Relaxed structures from a DFT study of S at the Σ5 (210)[001] symmetric tilt grain boundary in bcc Mo

They can include metastable forms and reference structures, such as a clean host or a free molecule. Learned potentials proposed many of the starting structures, and made any amorphous part.

A periodic cell (145 Mo and 1 S atoms), relaxed in r2SCAN with the first 21 atoms held:
146
Lattice="12.6031 0 0 0 7.0453 0 0 0 26.1918" pbc="T T T"
Mo 9.452 1.679 0
Mo 4.401 1.765 0.131
Mo 6.965 1.769 0.29
Mo 2.405 4.184 1.033
Mo 5.536 4.225 1.046
Mo 8.645 4.182 1.039
Mo 11.814 4.15 1.012
Mo 0.781 6.439 1.406
Mo 10.29 6.401 1.434
Mo 7.126 6.347 1.508
Mo 3.927 6.376 1.476
Mo 11.779 6.347 24.684
Mo 2.375 6.376 24.716
Mo 5.52 6.439 24.786
Mo 8.614 6.401 24.758
Mo 0.765 4.225 25.146
Mo 3.897 4.184 25.158
Mo 7.091 4.15 25.18
Mo 10.26 4.182 25.152
Mo 11.94 1.769 25.902
Mo 1.901 1.765 26.061
Mo 11.788 1.422 2.284
Mo 2.395 1.41 2.37
Mo 5.504 1.388 2.483
Mo 8.635 1.393 2.456
Mo 0.781 3.529 3.037
Mo 10.213 3.53 3.05
Mo 3.942 3.534 3.071
Mo 7.065 3.528 3.09
Mo 2.328 5.665 3.702
Mo 5.483 5.655 3.741
Mo 8.639 5.653 3.727
Mo 11.787 5.667 3.677
Mo 0.747 0.694 4.412
Mo 3.892 0.695 4.448
Mo 10.215 0.69 4.431
Mo 7.055 0.692 4.464
Mo 2.308 2.834 5.144
Mo 11.767 2.83 5.128
Mo 5.46 2.837 5.192
Mo 8.618 2.83 5.177
Mo 0.728 4.939 5.832
Mo 3.875 4.941 5.847
Mo 10.187 4.936 5.837
Mo 7.033 4.941 5.862
Mo 2.286 0.002 6.545
Mo 11.746 7.043 6.535
Mo 5.44 0 6.574
Mo 8.603 7.041 6.568
Mo 0.708 2.101 7.249
Mo 3.855 2.106 7.266
Mo 7.011 2.103 7.273
Mo 10.166 2.105 7.259
Mo 2.268 4.215 7.944
Mo 11.724 4.218 7.935
Mo 5.418 4.216 7.969
Mo 8.576 4.215 7.961
Mo 0.682 6.345 8.679
Mo 3.836 6.349 8.676
Mo 6.991 6.347 8.685
Mo 10.14 6.348 8.68
Mo 2.254 1.381 9.391
Mo 5.405 1.378 9.406
Mo 8.548 1.38 9.393
Mo 11.715 1.384 9.373
Mo 0.682 3.528 10.028
Mo 3.814 3.519 10.041
Mo 6.959 3.508 10.044
Mo 10.134 3.522 10.035
Mo 11.651 5.618 10.711
Mo 2.202 5.651 10.735
Mo 5.323 5.643 10.755
Mo 8.42 5.627 10.764
Mo 0.711 0.73 11.584
Mo 3.895 0.657 11.643
Mo 10.094 0.714 11.581
Mo 7.017 0.639 11.678
Mo 11.765 2.819 12.043
Mo 2.291 2.825 12.05
Mo 5.426 2.865 12.057
Mo 8.587 2.906 12.068
Mo 0.579 5.181 12.907
Mo 3.35 5.239 13.051
S 11.01 6.191 13.089
Mo 6.036 5.248 13.176
Mo 8.822 5.203 13.296
Mo 7.158 2.83 14.141
Mo 10.289 2.839 14.138
Mo 0.873 2.893 14.126
Mo 4.031 2.863 14.14
Mo 2.438 0.649 14.526
Mo 5.561 0.666 14.568
Mo 8.741 0.739 14.602
Mo 11.957 0.709 14.596
Mo 1.042 5.632 15.426
Mo 10.4 5.62 15.468
Mo 4.124 5.653 15.456
Mo 7.242 5.66 15.468
Mo 11.92 3.529 16.139
Mo 2.496 3.512 16.152
Mo 5.632 3.525 16.162
Mo 8.761 3.534 16.158
Mo 0.907 1.386 16.795
Mo 4.045 1.385 16.807
Mo 7.191 1.389 16.809
Mo 10.339 1.392 16.8
Mo 8.767 6.349 17.507
Mo 2.464 6.351 17.517
Mo 5.615 6.352 17.534
Mo 11.918 6.353 17.495
Mo 0.883 4.221 18.222
Mo 4.038 4.221 18.246
Mo 10.332 4.223 18.233
Mo 7.182 4.221 18.258
Mo 2.446 2.108 18.927
Mo 5.592 2.109 18.943
Mo 8.736 2.104 18.934
Mo 11.891 2.108 18.915
Mo 0.862 0.002 19.618
Mo 4.016 0.003 19.646
Mo 10.304 0.001 19.623
Mo 7.155 0.004 19.662
Mo 2.427 4.944 20.345
Mo 8.721 4.941 20.349
Mo 11.873 4.944 20.329
Mo 5.576 4.937 20.37
Mo 0.837 2.838 20.999
Mo 3.99 2.835 21.045
Mo 10.284 2.835 21.017
Mo 7.136 2.836 21.067
Mo 2.409 0.695 21.745
Mo 11.85 0.695 21.727
Mo 5.554 0.694 21.778
Mo 8.689 0.693 21.762
Mo 0.821 5.656 22.451
Mo 3.975 5.666 22.489
Mo 7.119 5.669 22.519
Mo 10.268 5.655 22.464
Mo 2.361 3.537 23.119
Mo 8.694 3.531 23.141
Mo 11.843 3.529 23.102
Mo 5.523 3.527 23.157
Mo 0.796 1.388 23.709
Mo 10.268 1.395 23.737
Mo 3.902 1.408 23.821
Mo 7.111 1.422 23.911

A periodic cell (145 Mo and 1 S atoms), relaxed in r2SCAN with the first 21 atoms held:
146
Lattice="12.6031 0 0 0 7.0453 0 0 0 26.1918" pbc="T T T"
Mo 9.452 1.679 0
Mo 4.401 1.765 0.131
Mo 6.965 1.769 0.29
Mo 2.405 4.184 1.033
Mo 5.536 4.225 1.046
Mo 8.645 4.182 1.039
Mo 11.814 4.15 1.012
Mo 0.781 6.439 1.406
Mo 10.29 6.401 1.434
Mo 7.126 6.347 1.508
Mo 3.927 6.376 1.476
Mo 11.779 6.347 24.684
Mo 2.375 6.376 24.716
Mo 5.52 6.439 24.786
Mo 8.614 6.401 24.758
Mo 0.765 4.225 25.146
Mo 3.897 4.184 25.158
Mo 7.091 4.15 25.18
Mo 10.26 4.182 25.152
Mo 11.94 1.769 25.902
Mo 1.901 1.765 26.061
Mo 11.819 1.406 2.281
Mo 2.429 1.393 2.37
Mo 5.533 1.37 2.484
Mo 8.666 1.376 2.454
Mo 0.813 3.501 3.027
Mo 10.242 3.505 3.045
Mo 3.977 3.512 3.069
Mo 7.096 3.504 3.093
Mo 2.382 5.636 3.7
Mo 5.531 5.631 3.749
Mo 8.683 5.628 3.732
Mo 11.834 5.64 3.668
Mo 0.802 0.656 4.405
Mo 10.264 0.659 4.434
Mo 3.952 0.663 4.455
Mo 7.108 0.663 4.475
Mo 2.376 2.792 5.143
Mo 11.831 2.792 5.119
Mo 5.53 2.802 5.2
Mo 8.68 2.795 5.181
Mo 0.804 4.888 5.815
Mo 10.254 4.891 5.834
Mo 3.956 4.898 5.854
Mo 7.106 4.904 5.875
Mo 2.379 6.992 6.537
Mo 11.828 6.994 6.517
Mo 5.529 7 6.593
Mo 8.681 6.997 6.578
Mo 0.8 2.038 7.233
Mo 10.256 2.05 7.261
Mo 3.95 2.053 7.277
Mo 7.104 2.065 7.29
Mo 11.824 4.15 7.909
Mo 2.383 4.151 7.924
Mo 5.527 4.164 7.993
Mo 8.682 4.162 7.976
Mo 0.8 6.281 8.618
Mo 3.954 6.293 8.692
Mo 7.104 6.302 8.712
Mo 10.25 6.294 8.67
Mo 2.372 1.28 9.394
Mo 5.53 1.32 9.444
Mo 8.671 1.32 9.425
Mo 11.829 1.281 9.386
Mo 0.796 3.393 9.961
Mo 3.93 3.446 10.044
Mo 10.269 3.442 10.027
Mo 7.103 3.487 10.062
Mo 2.313 5.553 10.666
Mo 11.877 5.555 10.65
Mo 5.489 5.578 10.818
Mo 8.761 5.583 10.78
Mo 3.898 0.612 11.688
Mo 7.083 0.593 11.689
Mo 10.28 0.632 11.668
Mo 2.339 2.686 12.021
Mo 11.841 2.702 12.021
Mo 5.498 2.868 12.066
Mo 8.692 2.866 12.058
Mo 0.774 0.309 12.355
S 0.761 4.795 12.446
Mo 10.977 5.316 13.111
Mo 3.091 5.305 13.163
Mo 5.66 5.299 13.348
Mo 8.399 5.301 13.293
Mo 3.962 2.91 14.125
Mo 7.075 2.869 14.127
Mo 10.195 2.92 14.121
Mo 0.778 3.04 14.126
Mo 5.495 0.739 14.603
Mo 8.664 0.725 14.582
Mo 2.358 0.771 14.579
Mo 11.79 0.77 14.569
Mo 0.768 5.777 15.216
Mo 3.95 5.726 15.523
Mo 10.189 5.721 15.496
Mo 7.074 5.719 15.568
Mo 2.36 3.623 16.118
Mo 11.79 3.622 16.112
Mo 5.513 3.578 16.174
Mo 8.627 3.578 16.163
Mo 0.771 1.469 16.746
Mo 3.924 1.461 16.818
Mo 7.07 1.454 16.837
Mo 10.219 1.458 16.804
Mo 2.326 6.425 17.486
Mo 11.819 6.423 17.476
Mo 5.498 6.405 17.561
Mo 8.648 6.407 17.551
Mo 0.772 4.296 18.174
Mo 10.224 4.282 18.238
Mo 3.922 4.282 18.256
Mo 7.072 4.264 18.294
Mo 2.347 2.172 18.909
Mo 8.645 2.157 18.943
Mo 11.796 2.17 18.901
Mo 5.494 2.156 18.954
Mo 0.773 0.056 19.59
Mo 10.222 0.05 19.633
Mo 7.069 0.046 19.68
Mo 3.919 0.051 19.652
Mo 2.344 4.993 20.333
Mo 11.802 4.992 20.32
Mo 5.495 4.976 20.38
Mo 8.648 4.978 20.367
Mo 0.769 2.882 20.982
Mo 3.916 2.873 21.043
Mo 10.22 2.874 21.016
Mo 7.067 2.868 21.08
Mo 2.349 0.734 21.738
Mo 11.798 0.732 21.721
Mo 5.495 0.728 21.785
Mo 8.636 0.725 21.767
Mo 0.772 5.687 22.444
Mo 3.92 5.691 22.49
Mo 7.068 5.694 22.529
Mo 10.222 5.685 22.469
Mo 2.327 3.563 23.113
Mo 8.663 3.552 23.144
Mo 11.814 3.556 23.095
Mo 5.489 3.55 23.158
Mo 0.766 1.409 23.703
Mo 10.241 1.416 23.735
Mo 3.868 1.426 23.816
Mo 7.079 1.437 23.916

A periodic cell (146 Mo and 1 S atoms), relaxed in r2SCAN with the first 21 atoms held:
147
Lattice="12.6031 0 0 0 7.0453 0 0 0 26.1918" pbc="T T T"
Mo 9.452 1.679 0
Mo 4.401 1.765 0.131
Mo 6.965 1.769 0.29
Mo 2.405 4.184 1.033
Mo 5.536 4.225 1.046
Mo 8.645 4.182 1.039
Mo 11.814 4.15 1.012
Mo 0.781 6.439 1.406
Mo 10.29 6.401 1.434
Mo 7.126 6.347 1.508
Mo 3.927 6.376 1.476
Mo 11.779 6.347 24.684
Mo 2.375 6.376 24.716
Mo 5.52 6.439 24.786
Mo 8.614 6.401 24.758
Mo 0.765 4.225 25.146
Mo 3.897 4.184 25.158
Mo 7.091 4.15 25.18
Mo 10.26 4.182 25.152
Mo 11.94 1.769 25.902
Mo 1.901 1.765 26.061
Mo 11.818 1.408 2.27
Mo 2.424 1.393 2.357
Mo 8.664 1.377 2.442
Mo 5.529 1.37 2.471
Mo 0.81 3.508 3.02
Mo 10.241 3.506 3.03
Mo 3.973 3.512 3.054
Mo 7.093 3.507 3.078
Mo 2.376 5.644 3.689
Mo 5.527 5.631 3.725
Mo 8.683 5.632 3.711
Mo 11.832 5.649 3.657
Mo 0.797 0.671 4.396
Mo 3.944 0.67 4.434
Mo 7.105 0.662 4.443
Mo 10.264 0.666 4.416
Mo 2.37 2.805 5.121
Mo 11.827 2.805 5.1
Mo 5.523 2.806 5.168
Mo 8.68 2.8 5.15
Mo 0.796 4.908 5.805
Mo 3.943 4.909 5.82
Mo 7.102 4.908 5.845
Mo 10.256 4.902 5.805
Mo 2.368 7.014 6.518
Mo 5.517 7.007 6.546
Mo 8.685 7.005 6.538
Mo 11.824 7.014 6.5
Mo 7.098 2.042 7.224
Mo 0.793 2.072 7.22
Mo 3.942 2.068 7.241
Mo 10.25 2.065 7.231
Mo 2.364 4.173 7.904
Mo 5.509 4.173 7.923
Mo 8.687 4.172 7.917
Mo 11.826 4.173 7.894
Mo 0.792 6.319 8.622
Mo 3.935 6.312 8.641
Mo 10.255 6.309 8.632
Mo 7.096 6.305 8.673
Mo 5.508 1.306 9.382
Mo 8.681 1.306 9.377
Mo 11.825 1.35 9.357
Mo 2.358 1.35 9.365
Mo 7.092 3.367 9.881
Mo 0.787 3.488 9.998
Mo 3.915 3.459 10.006
Mo 10.265 3.458 10
Mo 2.362 5.616 10.619
Mo 11.818 5.616 10.616
Mo 5.452 5.591 10.695
Mo 8.732 5.589 10.692
Mo 0.787 0.701 11.59
Mo 3.997 0.612 11.67
Mo 10.182 0.614 11.664
Mo 7.089 0.487 11.996
Mo 5.485 2.72 12.036
Mo 8.693 2.721 12.036
Mo 2.356 2.843 12.047
Mo 11.818 2.841 12.048
S 7.089 4.518 11.988
Mo 0.784 5.242 12.759
Mo 3.203 5.409 13.113
Mo 10.967 5.41 13.11
Mo 5.629 5.29 13.579
Mo 8.537 5.295 13.58
Mo 0.782 2.931 14.112
Mo 3.956 2.926 14.134
Mo 10.212 2.928 14.133
Mo 7.083 2.878 14.183
Mo 2.318 0.688 14.543
Mo 11.85 0.688 14.54
Mo 5.474 0.798 14.639
Mo 8.694 0.797 14.63
Mo 0.782 5.677 15.373
Mo 3.933 5.721 15.598
Mo 10.234 5.721 15.594
Mo 7.081 5.753 15.638
Mo 2.361 3.574 16.146
Mo 11.798 3.576 16.143
Mo 5.51 3.58 16.221
Mo 8.645 3.582 16.217
Mo 0.779 1.431 16.781
Mo 3.921 1.456 16.841
Mo 10.239 1.456 16.834
Mo 7.078 1.469 16.867
Mo 2.342 6.408 17.544
Mo 11.82 6.408 17.539
Mo 5.495 6.412 17.607
Mo 8.663 6.414 17.602
Mo 0.779 4.264 18.22
Mo 3.928 4.263 18.291
Mo 7.078 4.265 18.323
Mo 10.232 4.263 18.28
Mo 2.35 2.16 18.936
Mo 11.804 2.157 18.932
Mo 5.498 2.154 18.984
Mo 8.65 2.154 18.978
Mo 0.779 0.042 19.626
Mo 3.926 0.046 19.678
Mo 7.073 0.047 19.712
Mo 10.226 0.045 19.663
Mo 2.351 4.98 20.363
Mo 5.5 4.974 20.406
Mo 8.652 4.975 20.396
Mo 11.807 4.98 20.352
Mo 0.774 2.87 21.006
Mo 10.225 2.865 21.042
Mo 3.921 2.865 21.067
Mo 7.071 2.866 21.103
Mo 11.802 0.724 21.741
Mo 2.353 0.727 21.756
Mo 5.498 0.723 21.805
Mo 8.639 0.721 21.788
Mo 0.776 5.68 22.46
Mo 3.923 5.687 22.504
Mo 7.07 5.692 22.549
Mo 10.225 5.679 22.484
Mo 11.815 3.547 23.11
Mo 2.329 3.556 23.128
Mo 5.49 3.544 23.172
Mo 8.665 3.545 23.159
Mo 0.769 1.403 23.713
Mo 10.243 1.409 23.748
Mo 3.868 1.421 23.828
Mo 7.08 1.435 23.926

A periodic cell (146 Mo and 1 S atoms), relaxed in r2SCAN with the first 21 atoms held:
147
Lattice="12.6031 0 0 0 7.0453 0 0 0 26.1918" pbc="T T T"
Mo 9.452 1.679 0
Mo 4.401 1.765 0.131
Mo 6.965 1.769 0.29
Mo 2.405 4.184 1.033
Mo 5.536 4.225 1.046
Mo 8.645 4.182 1.039
Mo 11.814 4.15 1.012
Mo 0.781 6.439 1.406
Mo 10.29 6.401 1.434
Mo 7.126 6.347 1.508
Mo 3.927 6.376 1.476
Mo 11.779 6.347 24.684
Mo 2.375 6.376 24.716
Mo 5.52 6.439 24.786
Mo 8.614 6.401 24.758
Mo 0.765 4.225 25.146
Mo 3.897 4.184 25.158
Mo 7.091 4.15 25.18
Mo 10.26 4.182 25.152
Mo 11.94 1.769 25.902
Mo 1.901 1.765 26.061
Mo 11.816 1.409 2.272
Mo 2.422 1.394 2.359
Mo 8.663 1.379 2.443
Mo 5.529 1.372 2.469
Mo 0.809 3.506 3.017
Mo 10.241 3.51 3.035
Mo 3.972 3.516 3.057
Mo 7.093 3.506 3.073
Mo 2.372 5.646 3.687
Mo 5.526 5.635 3.725
Mo 8.683 5.634 3.71
Mo 11.833 5.649 3.656
Mo 0.795 0.671 4.399
Mo 3.941 0.672 4.432
Mo 7.106 0.67 4.449
Mo 10.266 0.662 4.41
Mo 2.368 2.808 5.121
Mo 11.827 2.803 5.102
Mo 5.522 2.811 5.165
Mo 8.679 2.804 5.151
Mo 0.796 4.904 5.796
Mo 3.943 4.917 5.828
Mo 7.099 4.912 5.831
Mo 10.254 4.902 5.819
Mo 2.36 7.016 6.516
Mo 5.522 7.017 6.543
Mo 8.681 7.006 6.538
Mo 11.83 7.009 6.503
Mo 10.253 2.043 7.208
Mo 0.789 2.07 7.224
Mo 3.939 2.076 7.237
Mo 7.1 2.069 7.247
Mo 2.367 4.177 7.904
Mo 5.517 4.177 7.924
Mo 8.664 4.174 7.915
Mo 11.834 4.174 7.895
Mo 0.796 6.313 8.626
Mo 3.94 6.326 8.637
Mo 7.088 6.317 8.647
Mo 10.248 6.304 8.655
Mo 8.663 1.308 9.375
Mo 11.827 1.307 9.359
Mo 2.367 1.354 9.363
Mo 5.509 1.356 9.38
Mo 10.243 3.368 9.872
Mo 0.809 3.461 9.995
Mo 3.935 3.494 10.01
Mo 7.068 3.463 10.009
Mo 2.361 5.62 10.618
Mo 5.513 5.621 10.629
Mo 8.605 5.596 10.686
Mo 11.878 5.595 10.68
Mo 3.936 0.704 11.603
Mo 0.729 0.625 11.66
Mo 7.147 0.617 11.678
Mo 10.241 0.498 11.977
Mo 8.636 2.726 12.035
Mo 11.844 2.729 12.028
S 10.239 4.524 11.979
Mo 2.364 2.85 12.051
Mo 5.507 2.85 12.054
Mo 3.933 5.25 12.771
Mo 1.511 5.429 13.107
Mo 6.354 5.424 13.12
Mo 8.78 5.306 13.569
Mo 11.687 5.304 13.57
Mo 0.761 2.938 14.128
Mo 3.934 2.937 14.119
Mo 7.106 2.935 14.134
Mo 10.232 2.884 14.176
Mo 2.4 0.693 14.54
Mo 5.467 0.696 14.552
Mo 8.618 0.803 14.631
Mo 11.848 0.803 14.617
Mo 3.935 5.679 15.385
Mo 0.786 5.724 15.591
Mo 7.079 5.723 15.603
Mo 10.231 5.759 15.629
Mo 2.349 3.577 16.149
Mo 5.511 3.574 16.16
Mo 8.659 3.587 16.215
Mo 11.798 3.587 16.206
Mo 3.933 1.431 16.797
Mo 0.791 1.461 16.825
Mo 7.069 1.458 16.845
Mo 10.227 1.474 16.851
Mo 2.372 6.409 17.544
Mo 5.493 6.407 17.559
Mo 8.641 6.418 17.6
Mo 11.817 6.421 17.586
Mo 3.933 4.264 18.24
Mo 0.785 4.265 18.272
Mo 7.073 4.263 18.301
Mo 10.227 4.27 18.302
Mo 2.36 2.159 18.938
Mo 5.498 2.159 18.953
Mo 8.642 2.158 18.975
Mo 11.804 2.157 18.96
Mo 0.788 0.049 19.652
Mo 3.934 0.042 19.651
Mo 7.065 0.047 19.693
Mo 10.217 0.049 19.679
Mo 2.363 4.981 20.364
Mo 5.499 4.975 20.386
Mo 8.643 4.978 20.395
Mo 11.806 4.983 20.371
Mo 0.78 2.869 21.025
Mo 3.927 2.869 21.048
Mo 7.067 2.865 21.089
Mo 10.22 2.87 21.054
Mo 2.361 0.728 21.758
Mo 5.497 0.728 21.791
Mo 8.633 0.723 21.788
Mo 11.8 0.724 21.753
Mo 0.78 5.68 22.468
Mo 3.929 5.689 22.495
Mo 7.066 5.694 22.533
Mo 10.22 5.68 22.497
Mo 11.816 3.546 23.118
Mo 2.334 3.556 23.128
Mo 8.661 3.547 23.158
Mo 5.491 3.551 23.161
Mo 0.772 1.401 23.719
Mo 3.874 1.423 23.822
Mo 10.24 1.411 23.752
Mo 7.079 1.436 23.921

A periodic cell (146 Mo and 1 S atoms), relaxed in r2SCAN with the first 21 atoms held:
147
Lattice="12.6031 0 0 0 7.0453 0 0 0 26.1918" pbc="T T T"
Mo 9.452 1.679 0
Mo 4.401 1.765 0.131
Mo 6.965 1.769 0.29
Mo 2.405 4.184 1.033
Mo 5.536 4.225 1.046
Mo 8.645 4.182 1.039
Mo 11.814 4.15 1.012
Mo 0.781 6.439 1.406
Mo 10.29 6.401 1.434
Mo 7.126 6.347 1.508
Mo 3.927 6.376 1.476
Mo 11.779 6.347 24.684
Mo 2.375 6.376 24.716
Mo 5.52 6.439 24.786
Mo 8.614 6.401 24.758
Mo 0.765 4.225 25.146
Mo 3.897 4.184 25.158
Mo 7.091 4.15 25.18
Mo 10.26 4.182 25.152
Mo 11.94 1.769 25.902
Mo 1.901 1.765 26.061
Mo 11.812 1.435 2.273
Mo 2.426 1.424 2.358
Mo 8.663 1.411 2.45
Mo 5.534 1.402 2.473
Mo 0.808 3.547 3.02
Mo 10.241 3.552 3.042
Mo 7.097 3.549 3.082
Mo 3.976 3.553 3.055
Mo 2.374 5.69 3.673
Mo 5.532 5.681 3.724
Mo 8.685 5.682 3.717
Mo 11.83 5.694 3.658
Mo 0.795 0.727 4.387
Mo 3.945 0.727 4.423
Mo 10.262 0.726 4.418
Mo 7.109 0.727 4.451
Mo 2.372 2.871 5.111
Mo 11.825 2.867 5.103
Mo 5.53 2.872 5.168
Mo 8.682 2.87 5.169
Mo 0.794 4.979 5.786
Mo 3.951 4.985 5.81
Mo 7.111 4.983 5.84
Mo 10.253 4.978 5.814
Mo 2.366 0.052 6.497
Mo 5.53 0.051 6.54
Mo 11.822 0.05 6.497
Mo 8.685 0.044 6.557
Mo 0.79 2.16 7.208
Mo 3.946 2.16 7.225
Mo 10.249 2.162 7.246
Mo 7.104 2.161 7.261
Mo 2.369 4.272 7.878
Mo 5.529 4.268 7.922
Mo 11.822 4.267 7.891
Mo 8.679 4.268 7.963
Mo 0.784 6.419 8.585
Mo 3.956 6.422 8.6
Mo 10.238 6.411 8.638
Mo 7.114 6.413 8.654
Mo 2.367 1.476 9.332
Mo 11.814 1.461 9.344
Mo 8.676 1.435 9.404
Mo 5.532 1.464 9.367
Mo 0.797 3.588 9.97
Mo 3.933 3.59 9.982
Mo 7.088 3.581 10.049
Mo 10.253 3.578 10.038
Mo 5.522 5.727 10.603
Mo 11.82 5.729 10.591
Mo 2.365 5.761 10.557
Mo 8.675 5.682 10.812
Mo 10.204 0.696 11.642
Mo 0.758 0.806 11.553
Mo 3.981 0.806 11.572
Mo 7.135 0.697 11.654
Mo 2.362 2.887 12.012
Mo 5.493 2.942 12.064
Mo 8.669 2.938 12.078
Mo 11.839 2.93 12.055
Mo 0.902 5.301 12.613
Mo 3.811 5.306 12.618
Mo 6.237 5.438 13.09
Mo 11.076 5.407 13.072
Mo 8.655 5.252 13.427
Mo 10.229 2.849 14.142
Mo 7.088 2.856 14.143
Mo 2.359 0.499 14.201
Mo 0.756 2.728 14.155
Mo 3.963 2.733 14.161
S 2.357 4.529 14.208
Mo 5.449 0.629 14.535
Mo 11.867 0.618 14.517
Mo 8.653 0.708 14.597
Mo 0.715 5.598 15.497
Mo 3.994 5.598 15.508
Mo 7.078 5.623 15.579
Mo 10.227 5.625 15.566
Mo 5.526 3.465 16.197
Mo 8.651 3.497 16.19
Mo 11.782 3.467 16.182
Mo 2.355 3.374 16.314
Mo 0.769 1.313 16.809
Mo 3.939 1.313 16.825
Mo 7.082 1.357 16.835
Mo 10.221 1.359 16.819
Mo 2.355 6.31 17.527
Mo 11.797 6.32 17.545
Mo 5.511 6.317 17.568
Mo 8.651 6.327 17.564
Mo 0.766 4.179 18.269
Mo 3.942 4.178 18.287
Mo 7.078 4.179 18.299
Mo 10.222 4.18 18.276
Mo 11.802 2.073 18.945
Mo 2.355 2.049 18.974
Mo 5.499 2.073 18.968
Mo 8.646 2.078 18.965
Mo 0.776 7.012 19.645
Mo 3.935 7.012 19.671
Mo 7.069 7.019 19.692
Mo 10.221 7.019 19.659
Mo 2.355 4.912 20.359
Mo 5.503 4.906 20.396
Mo 8.647 4.915 20.378
Mo 11.799 4.914 20.36
Mo 0.773 2.809 21.024
Mo 10.219 2.81 21.044
Mo 3.926 2.805 21.068
Mo 7.07 2.81 21.093
Mo 11.799 0.672 21.743
Mo 2.357 0.668 21.764
Mo 5.5 0.673 21.793
Mo 8.636 0.671 21.779
Mo 0.775 5.635 22.467
Mo 3.927 5.645 22.503
Mo 10.221 5.638 22.482
Mo 7.069 5.652 22.535
Mo 2.329 3.517 23.133
Mo 11.812 3.507 23.118
Mo 5.491 3.508 23.175
Mo 8.662 3.512 23.157
Mo 0.769 1.371 23.721
Mo 3.874 1.394 23.83
Mo 10.238 1.382 23.752
Mo 7.08 1.41 23.923

A periodic cell (145 Mo and 1 S atoms), relaxed in r2SCAN with the first 21 atoms held:
146
Lattice="12.6031 0 0 0 7.0453 0 0 0 26.1918" pbc="T T T"
Mo 9.452 1.679 0
Mo 4.401 1.765 0.131
Mo 6.965 1.769 0.29
Mo 2.405 4.184 1.033
Mo 5.536 4.225 1.046
Mo 8.645 4.182 1.039
Mo 11.814 4.15 1.012
Mo 0.781 6.439 1.406
Mo 10.29 6.401 1.434
Mo 7.126 6.347 1.508
Mo 3.927 6.376 1.476
Mo 11.779 6.347 24.684
Mo 2.375 6.376 24.716
Mo 5.52 6.439 24.786
Mo 8.614 6.401 24.758
Mo 0.765 4.225 25.146
Mo 3.897 4.184 25.158
Mo 7.091 4.15 25.18
Mo 10.26 4.182 25.152
Mo 11.94 1.769 25.902
Mo 1.901 1.765 26.061
Mo 11.822 1.415 2.287
Mo 2.427 1.406 2.375
Mo 5.533 1.385 2.489
Mo 8.666 1.39 2.459
Mo 0.811 3.523 3.039
Mo 3.974 3.532 3.071
Mo 7.098 3.524 3.09
Mo 10.246 3.521 3.053
Mo 8.689 5.649 3.739
Mo 2.375 5.661 3.717
Mo 5.531 5.651 3.745
Mo 11.836 5.658 3.681
Mo 0.798 0.684 4.42
Mo 3.946 0.687 4.449
Mo 10.271 0.678 4.438
Mo 7.108 0.685 4.466
Mo 2.375 2.817 5.15
Mo 11.832 2.819 5.141
Mo 5.528 2.831 5.202
Mo 8.684 2.816 5.179
Mo 0.805 4.923 5.836
Mo 3.95 4.931 5.85
Mo 10.259 4.921 5.848
Mo 7.109 4.93 5.863
Mo 2.373 7.032 6.565
Mo 5.526 7.037 6.585
Mo 8.688 7.028 6.582
Mo 11.834 7.02 6.553
Mo 0.803 2.075 7.25
Mo 3.946 2.099 7.271
Mo 7.107 2.098 7.281
Mo 10.255 2.071 7.263
Mo 2.372 4.2 7.939
Mo 11.832 4.164 7.942
Mo 5.53 4.21 7.981
Mo 8.689 4.196 7.957
Mo 0.786 6.318 8.7
Mo 3.967 6.343 8.665
Mo 7.092 6.343 8.678
Mo 10.271 6.311 8.716
Mo 2.369 1.398 9.394
Mo 5.526 1.368 9.428
Mo 8.685 1.395 9.408
Mo 11.831 1.408 9.411
Mo 0.783 3.518 10.014
Mo 3.954 3.499 10.041
Mo 10.266 3.512 10.029
Mo 7.094 3.502 10.052
Mo 2.425 5.618 10.652
Mo 8.635 5.614 10.675
S 11.822 6.231 10.698
Mo 5.525 5.617 10.84
Mo 4 0.637 11.691
Mo 7.041 0.632 11.702
Mo 0.931 0.711 11.68
Mo 10.118 0.693 11.7
Mo 11.822 2.774 12.059
Mo 2.345 2.898 12.055
Mo 5.516 2.905 12.082
Mo 8.688 2.885 12.065
Mo 0.507 5.229 12.675
Mo 10.545 5.215 12.759
Mo 2.966 5.386 13.148
Mo 8.071 5.366 13.164
Mo 5.515 5.294 13.397
Mo 0.813 2.937 14.102
Mo 3.951 2.875 14.13
Mo 7.061 2.868 14.136
Mo 10.193 2.917 14.113
Mo 11.804 0.607 14.469
Mo 2.324 0.694 14.53
Mo 8.674 0.69 14.546
Mo 5.501 0.718 14.597
Mo 0.777 5.655 15.309
Mo 10.204 5.652 15.345
Mo 3.93 5.675 15.552
Mo 7.068 5.673 15.56
Mo 2.365 3.538 16.136
Mo 11.798 3.532 16.107
Mo 5.498 3.536 16.185
Mo 8.628 3.531 16.15
Mo 0.767 1.387 16.743
Mo 3.922 1.408 16.814
Mo 7.072 1.405 16.824
Mo 10.222 1.385 16.76
Mo 2.331 6.369 17.499
Mo 8.659 6.364 17.517
Mo 11.798 6.361 17.468
Mo 5.498 6.365 17.557
Mo 0.77 4.236 18.185
Mo 10.224 4.234 18.198
Mo 3.923 4.228 18.265
Mo 7.076 4.224 18.279
Mo 2.343 2.121 18.912
Mo 8.647 2.118 18.927
Mo 11.795 2.118 18.887
Mo 5.497 2.115 18.953
Mo 0.767 0.011 19.591
Mo 10.22 0.009 19.605
Mo 3.919 0.012 19.652
Mo 7.076 0.011 19.671
Mo 2.344 4.953 20.336
Mo 11.797 4.951 20.31
Mo 5.499 4.945 20.374
Mo 8.65 4.947 20.352
Mo 0.766 2.845 20.981
Mo 3.917 2.841 21.047
Mo 10.22 2.843 21.001
Mo 7.071 2.839 21.073
Mo 2.349 0.704 21.738
Mo 11.796 0.702 21.713
Mo 5.497 0.7 21.784
Mo 8.639 0.7 21.758
Mo 0.769 5.662 22.439
Mo 3.921 5.669 22.489
Mo 7.071 5.675 22.521
Mo 10.222 5.663 22.457
Mo 2.326 3.541 23.117
Mo 8.664 3.536 23.139
Mo 11.811 3.535 23.093
Mo 5.49 3.532 23.16
Mo 0.765 1.393 23.702
Mo 10.24 1.401 23.732
Mo 3.868 1.412 23.817
Mo 7.083 1.425 23.913
